Relaxed structures from a DFT study of the gas-phase silylation RhCl(CO)2 + Si2H6 → Rh(SiH3)(CO)2 + SiH3Cl

They can include metastable forms and fragments. Learned potentials proposed many of the starting structures.

A free molecule (2 C, 3 H, 2 O, 1 Rh and 1 Si atoms, singlet), relaxed in ωB97X-D3(BJ):
9
pbc="F F F"
Rh 1.137 -0.552 0.434
C 0.879 0.539 1.991
O 0.689 1.206 2.893
C 1.052 -1.443 -1.268
O 0.95 -1.934 -2.288
Si -0.819 0.384 -0.294
H -1.849 -0.667 -0.544
H -1.42 1.358 0.659
H -0.62 1.11 -1.583

The products' complex (2 C, 1 Cl, 6 H, 2 O, 1 Rh and 2 Si atoms, singlet), relaxed in ωB97X-D3(BJ):
14
pbc="F F F"
Rh 0.222 -0.595 0.326
C 0.172 0.459 1.937
O 0.148 1.11 2.865
C -0.131 -1.437 -1.369
O -0.331 -1.898 -2.386
Cl 0.825 2.166 -1.383
Si -2.175 -0.271 0.36
H -2.786 -0.233 -0.996
H -2.591 0.974 1.061
H -2.798 -1.416 1.091
Si 1.971 0.641 -0.555
H 1.863 -0.901 0.355
H 2.884 1.321 0.388
H 2.727 0.079 -1.696

An intermediate (2 C, 1 Cl, 6 H, 2 O, 1 Rh and 2 Si atoms, singlet), relaxed in ωB97X-D3(BJ):
14
pbc="F F F"
Rh 0.95 -0.192 0.413
C 1.055 -1.818 -0.635
O 1.109 -2.764 -1.25
C 0.808 1.442 1.445
O 0.717 2.395 2.043
Cl 3.054 -0.616 1.328
Si -1.323 -0.566 0.752
H -2.257 0.563 0.491
H -1.356 -0.858 2.212
H -1.826 -1.749 0.008
Si -0.112 0.856 -1.375
H -1.251 0.144 -2.016
H -0.565 2.232 -1.049
H 0.996 0.93 -2.368

The reactants' complex (2 C, 1 Cl, 6 H, 2 O, 1 Rh and 2 Si atoms, singlet), relaxed in ωB97X-D3(BJ):
14
pbc="F F F"
Rh 0.898 0.437 -0.856
C -0.319 1.779 -1.332
O -1.064 2.597 -1.6
C 0.751 -0.508 -2.535
O 0.679 -1.108 -3.49
Cl 2.437 -1.161 -0.203
Si -1.212 -1.124 0.888
H -2.212 -0.48 -0.002
H -1.931 -1.602 2.104
H -0.584 -2.28 0.213
Si 0.327 0.477 1.582
H 1.348 0.017 2.545
H -0.395 1.658 2.124
H 1.277 1.299 0.561
